In2AlPAs2 (P-6m2)

In2AlPAs2 was derived from Sc2GaPAs2 (P-6m2; itself a randomly generated crystal) by replacing Ga by Al, then replacing Sc by In.

How was it computed?
We optimised the atoms and lattice with plane-wave PBE+D3(BJ) in VASP, keeping the symmetry.

Computing times, on virtual CPUs of a shared server
Method | k-points | One run
PBE+D3(BJ) (VASP) | 10×10×4 | 1.7 min on 1 CPU
r2SCAN+rVV10 (VASP) | 10×10×4 | 5.2 min on 1 CPU
One run is the wall time to compute the 6-atom cell from scratch, at fixed geometry with those k-points, plus any analysis of its bands, orbitals and charges, which differs between methods.

A machine-learned potential finds that this structure, once disturbed, distorts and gains at least 272 meV per atom. The density of states is a broadened average over interpolated bands, and can be 20% or more from the value at the Fermi level itself. The orbitals' densities at the program's own Fermi level add up to more than the PBE+D3(BJ) density of states. Two such values in three are over 10% too low, and some by half. The formation energy's elemental references include orthorhombic P.

What does the calculation predict?
Formation energy (eV/atom): PBE+D3(BJ) gives 0.051
Volume per atom (Å³): PBE+D3(BJ) gives 25.93
Density of states at E_F (states/eV per atom): PBE+D3(BJ) gives 0.14

It has no band gap in PBE+D3(BJ), and the states at the Fermi level are mainly As p and P p.

What is known of its stability?
In PBE+D3(BJ) it is unstable against its elements.

Where are the atoms?
The crystal is hexagonal (P-6m2). Its primitive cell in POSCAR format:
In2AlPAs2
1.0
4.4716 0 0
-2.2358 3.8725 0
0 0 8.984
P In Al As
1 2 1 2
Direct
0 0 0.5
0 0 0.8107
0 0 0.1893
0.6667 0.3333 0.5
0.6667 0.3333 0.7865
0.6667 0.3333 0.2135